Relaxed crystal structures

Ba24GaV7O40 (I-4m2), relaxed in r2SCAN+U:
{"group": "I-4m2", "cell": {"a": 10.293, "c": 23.715}, "sites": [["Ba", "8g", 0.2436, 0.2436, 0], ["Ba", "8h", 0.2449, 0.7449, 0.25], ["Ba", "8i", 0.1755, 0, 0.123], ["Ba", "8i", 0.18, 0, 0.6244], ["Ba", "8i", 0.3178, 0, 0.376], ["Ba", "8i", 0.3193, 0, 0.8759], ["Ga", "2a", 0, 0, 0], ["V", "2b", 0, 0, 0.5], ["V", "2c", 0, 0.5, 0.25], ["V", "2d", 0, 0.5, 0.75], ["V", "4e", 0, 0, 0.2501], ["V", "4f", 0, 0.5, 0.5005], ["O", "8i", 0.135, 0, 0.4524], ["O", "8i", 0.1357, 0, 0.2971], ["O", "8i", 0.1359, 0, 0.7969], ["O", "8i", 0.1412, 0, 0.9516], ["O", "8i", 0.3637, 0, 0.7034], ["O", "8i", 0.3651, 0, 0.0481], ["O", "8i", 0.3646, 0, 0.5468], ["O", "8i", 0.3664, 0, 0.207], ["O", "16j", 0.2483, 0.2515, 0.8727]]}

Ba24NiV7O40 (I-4m2), relaxed in r2SCAN+U:
{"group": "I-4m2", "cell": {"a": 10.29, "c": 23.783}, "sites": [["Ba", "8g", 0.2296, 0.2296, 0], ["Ba", "8h", 0.2451, 0.7451, 0.25], ["Ba", "8i", 0.1727, 0, 0.1233], ["Ba", "8i", 0.1826, 0, 0.6246], ["Ba", "8i", 0.3192, 0, 0.3759], ["Ba", "8i", 0.3198, 0, 0.875], ["Ni", "2a", 0, 0, 0], ["V", "2b", 0, 0, 0.5], ["V", "2c", 0, 0.5, 0.25], ["V", "2d", 0, 0.5, 0.75], ["V", "4e", 0, 0, 0.2512], ["V", "4f", 0, 0.5, 0.0001], ["O", "8i", 0.1327, 0, 0.4564], ["O", "8i", 0.1357, 0, 0.2982], ["O", "8i", 0.1361, 0, 0.7956], ["O", "8i", 0.1398, 0, 0.9455], ["O", "8i", 0.3632, 0, 0.7037], ["O", "8i", 0.3639, 0, 0.0472], ["O", "8i", 0.3653, 0, 0.5472], ["O", "8i", 0.3667, 0, 0.207], ["O", "16j", 0.2455, 0.2502, 0.6274]]}

Ba24OsV7O40 (I-4m2), relaxed in r2SCAN+U:
{"group": "I-4m2", "cell": {"a": 10.256, "c": 24.056}, "sites": [["Ba", "8g", 0.2398, 0.2398, 0], ["Ba", "8h", 0.2448, 0.7448, 0.25], ["Ba", "8i", 0.1792, 0, 0.1271], ["Ba", "8i", 0.1794, 0, 0.6241], ["Ba", "8i", 0.3171, 0, 0.3768], ["Ba", "8i", 0.3199, 0, 0.8737], ["Os", "2a", 0, 0, 0], ["V", "2b", 0, 0, 0.5], ["V", "2c", 0, 0.5, 0.25], ["V", "2d", 0, 0.5, 0.75], ["V", "4e", 0, 0, 0.2515], ["V", "4f", 0, 0.5, 0.0011], ["O", "8i", 0.125, 0, 0.9396], ["O", "8i", 0.1364, 0, 0.2978], ["O", "8i", 0.1355, 0, 0.4529], ["O", "8i", 0.137, 0, 0.7947], ["O", "8i", 0.3622, 0, 0.0451], ["O", "8i", 0.3638, 0, 0.7036], ["O", "8i", 0.3647, 0, 0.5477], ["O", "8i", 0.3662, 0, 0.2077], ["O", "16j", 0.2477, 0.25, 0.6279]]}

Ba24RhV7O40 (I-4m2), relaxed in r2SCAN+U:
{"group": "I-4m2", "cell": {"a": 10.279, "c": 23.902}, "sites": [["Ba", "8g", 0.2434, 0.2434, 0], ["Ba", "8h", 0.2457, 0.7457, 0.25], ["Ba", "8i", 0.1761, 0, 0.124], ["Ba", "8i", 0.1795, 0, 0.6246], ["Ba", "8i", 0.3178, 0, 0.3761], ["Ba", "8i", 0.3229, 0, 0.8733], ["Rh", "2a", 0, 0, 0], ["V", "2b", 0, 0, 0.5], ["V", "2c", 0, 0.5, 0.25], ["V", "2d", 0, 0.5, 0.75], ["V", "4e", 0, 0, 0.2504], ["V", "4f", 0, 0.5, 0.4997], ["O", "8i", 0.1353, 0, 0.4528], ["O", "8i", 0.1358, 0, 0.2972], ["O", "8i", 0.1359, 0, 0.7963], ["O", "8i", 0.1478, 0, 0.9455], ["O", "8i", 0.3634, 0, 0.7038], ["O", "8i", 0.364, 0, 0.0469], ["O", "8i", 0.3644, 0, 0.5471], ["O", "8i", 0.3664, 0, 0.2073], ["O", "16j", 0.2488, 0.2528, 0.8714]]}

Ba24ZnV7O40 (I-4m2), relaxed in r2SCAN+U:
{"group": "I-4m2", "cell": {"a": 10.303, "c": 23.719}, "sites": [["Ba", "8g", 0.2309, 0.2309, 0], ["Ba", "8h", 0.2446, 0.7446, 0.25], ["Ba", "8i", 0.1743, 0, 0.8766], ["Ba", "8i", 0.1814, 0, 0.376], ["Ba", "8i", 0.3181, 0, 0.1244], ["Ba", "8i", 0.3217, 0, 0.6249], ["Zn", "2a", 0, 0, 0], ["V", "2b", 0, 0, 0.5], ["V", "2c", 0, 0.5, 0.25], ["V", "2d", 0, 0.5, 0.75], ["V", "4e", 0, 0, 0.2509], ["V", "4f", 0, 0.5, 0], ["O", "8i", 0.1323, 0, 0.5438], ["O", "8i", 0.1355, 0, 0.204], ["O", "8i", 0.1356, 0, 0.7019], ["O", "8i", 0.148, 0, 0.0512], ["O", "8i", 0.3644, 0, 0.797], ["O", "8i", 0.3655, 0, 0.4526], ["O", "8i", 0.365, 0, 0.9521], ["O", "8i", 0.3659, 0, 0.2926], ["O", "16j", 0.2471, 0.2473, 0.3721]]}

Ba24RuV7O40 (I-4m2), relaxed in r2SCAN+U:
{"group": "I-4m2", "cell": {"a": 10.257, "c": 24.003}, "sites": [["Ba", "8g", 0.2408, 0.2408, 0], ["Ba", "8h", 0.2449, 0.7449, 0.25], ["Ba", "8i", 0.1777, 0, 0.1262], ["Ba", "8i", 0.1795, 0, 0.6243], ["Ba", "8i", 0.3175, 0, 0.3766], ["Ba", "8i", 0.3203, 0, 0.874], ["Ru", "2a", 0, 0, 0], ["V", "2b", 0, 0, 0.5], ["V", "2c", 0, 0.5, 0.25], ["V", "2d", 0, 0.5, 0.75], ["V", "4e", 0, 0, 0.2512], ["V", "4f", 0, 0.5, 0.0008], ["O", "8i", 0.1304, 0, 0.9417], ["O", "8i", 0.1363, 0, 0.2977], ["O", "8i", 0.1356, 0, 0.4529], ["O", "8i", 0.1368, 0, 0.7951], ["O", "8i", 0.3624, 0, 0.0456], ["O", "8i", 0.3637, 0, 0.7036], ["O", "8i", 0.3646, 0, 0.5475], ["O", "8i", 0.3662, 0, 0.2075], ["O", "16j", 0.2476, 0.2503, 0.6279]]}

Ba24TiV7O40 (I-4m2), relaxed in r2SCAN+U:
{"group": "I-4m2", "cell": {"a": 10.288, "c": 23.787}, "sites": [["Ba", "8g", 0.2509, 0.2509, 0], ["Ba", "8h", 0.2498, 0.7498, 0.25], ["Ba", "8i", 0.1801, 0, 0.1253], ["Ba", "8i", 0.1797, 0, 0.625], ["Ba", "8i", 0.3204, 0, 0.3749], ["Ba", "8i", 0.3209, 0, 0.8749], ["Ti", "2a", 0, 0, 0], ["V", "2b", 0, 0, 0.5], ["V", "2c", 0, 0.5, 0.25], ["V", "2d", 0, 0.5, 0.75], ["V", "4e", 0, 0, 0.25], ["V", "4f", 0, 0.5, 0.5003], ["O", "8i", 0.1356, 0, 0.297], ["O", "8i", 0.1356, 0, 0.4529], ["O", "8i", 0.1356, 0, 0.7971], ["O", "8i", 0.1403, 0, 0.9538], ["O", "8i", 0.3643, 0, 0.203], ["O", "8i", 0.3642, 0, 0.5468], ["O", "8i", 0.3642, 0, 0.7031], ["O", "8i", 0.3649, 0, 0.0476], ["O", "16j", 0.2499, 0.25, 0.8748]]}

Ba24AlV7O40 (I-4m2), relaxed in r2SCAN+U:
{"group": "I-4m2", "cell": {"a": 10.297, "c": 23.649}, "sites": [["Ba", "8g", 0.2378, 0.2378, 0], ["Ba", "8h", 0.2497, 0.7497, 0.25], ["Ba", "8i", 0.1766, 0, 0.1237], ["Ba", "8i", 0.1827, 0, 0.6251], ["Ba", "8i", 0.318, 0, 0.8765], ["Ba", "8i", 0.3218, 0, 0.3746], ["Al", "2a", 0, 0, 0], ["V", "2b", 0, 0, 0.5], ["V", "2c", 0, 0.5, 0.25], ["V", "2d", 0, 0.5, 0.75], ["V", "4e", 0, 0, 0.2504], ["V", "4f", 0, 0.5, 0.5004], ["O", "8i", 0.133, 0, 0.4566], ["O", "8i", 0.1355, 0, 0.2977], ["O", "8i", 0.1357, 0, 0.7968], ["O", "8i", 0.1366, 0, 0.9545], ["O", "8i", 0.364, 0, 0.7029], ["O", "8i", 0.3651, 0, 0.0481], ["O", "8i", 0.3646, 0, 0.2026], ["O", "8i", 0.3649, 0, 0.5469], ["O", "16j", 0.2481, 0.2495, 0.6244]]}

Ba24CoV7O40 (Imm2), relaxed in r2SCAN+U:
{"group": "Imm2", "cell": {"a": 10.291, "b": 10.308, "c": 23.808}, "sites": [["Ba", "4c", 0.1743, 0, 0], ["Ba", "4c", 0.1812, 0, 0.4975], ["Ba", "4c", 0.3191, 0, 0.7492], ["Ba", "4c", 0.32, 0, 0.2491], ["Ba", "4d", 0, 0.1736, 0.2475], ["Ba", "4d", 0, 0.1831, 0.7475], ["Ba", "4d", 0, 0.3175, 0.9979], ["Ba", "4d", 0, 0.3219, 0.4977], ["Ba", "8e", 0.236, 0.2255, 0.1272], ["Ba", "8e", 0.2498, 0.2492, 0.8778], ["Co", "2a", 0, 0, 0.1228], ["V", "2a", 0, 0, 0.3737], ["V", "2a", 0, 0, 0.6223], ["V", "2a", 0, 0, 0.8719], ["V", "2b", 0, 0.5, 0.1232], ["V", "2b", 0, 0.5, 0.3727], ["V", "2b", 0, 0.5, 0.6228], ["V", "2b", 0, 0.5, 0.8731], ["O", "4c", 0.1323, 0, 0.6658], ["O", "4c", 0.1351, 0, 0.3265], ["O", "4c", 0.1353, 0, 0.8247], ["O", "4c", 0.1465, 0, 0.1752], ["O", "4c", 0.3638, 0, 0.4198], ["O", "4c", 0.3646, 0, 0.0752], ["O", "4c", 0.3649, 0, 0.9201], ["O", "4c", 0.367, 0, 0.5801], ["O", "4d", 0, 0.1326, 0.5786], ["O", "4d", 0, 0.1343, 0.4213], ["O", "4d", 0, 0.1349, 0.9191], ["O", "4d", 0, 0.147, 0.0712], ["O", "4d", 0, 0.3635, 0.8265], ["O", "4d", 0, 0.3647, 0.3253], ["O", "4d", 0, 0.3658, 0.6699], ["O", "4d", 0, 0.3676, 0.1667], ["O", "8e", 0.2471, 0.2473, 0.4909], ["O", "8e", 0.2491, 0.2551, 0.2406]]}

Ba24RuV7O40 (Imm2), relaxed in r2SCAN:
{"group": "Imm2", "cell": {"a": 10.276, "b": 10.278, "c": 24.034}, "sites": [["Ba", "4c", 0.1772, 0, 0], ["Ba", "4c", 0.1828, 0, 0.4986], ["Ba", "4c", 0.3193, 0, 0.2513], ["Ba", "4c", 0.3197, 0, 0.7473], ["Ba", "4d", 0, 0.177, 0.7474], ["Ba", "4d", 0, 0.1824, 0.2506], ["Ba", "4d", 0, 0.3188, 0.0002], ["Ba", "4d", 0, 0.3189, 0.4981], ["Ba", "8e", 0.227, 0.2253, 0.8686], ["Ba", "8e", 0.2464, 0.2535, 0.1197], ["Ru", "2a", 0, 0, 0.8741], ["V", "2a", 0, 0, 0.127], ["V", "2a", 0, 0, 0.3752], ["V", "2a", 0, 0, 0.6226], ["V", "2b", 0, 0.5, 0.1247], ["V", "2b", 0, 0.5, 0.3735], ["V", "2b", 0, 0.5, 0.6247], ["V", "2b", 0, 0.5, 0.8762], ["O", "4c", 0.1266, 0, 0.8123], ["O", "4c", 0.1322, 0, 0.3319], ["O", "4c", 0.1358, 0, 0.1733], ["O", "4c", 0.1365, 0, 0.6683], ["O", "4c", 0.3633, 0, 0.92], ["O", "4c", 0.3644, 0, 0.5784], ["O", "4c", 0.3659, 0, 0.4231], ["O", "4c", 0.3667, 0, 0.0811], ["O", "4d", 0, 0.1271, 0.9358], ["O", "4d", 0, 0.1327, 0.4188], ["O", "4d", 0, 0.1352, 0.5764], ["O", "4d", 0, 0.136, 0.081], ["O", "4d", 0, 0.3641, 0.1712], ["O", "4d", 0, 0.364, 0.8293], ["O", "4d", 0, 0.3663, 0.3268], ["O", "4d", 0, 0.3661, 0.6681], ["O", "8e", 0.2455, 0.2487, 0.5098], ["O", "8e", 0.249, 0.2457, 0.2565]]}
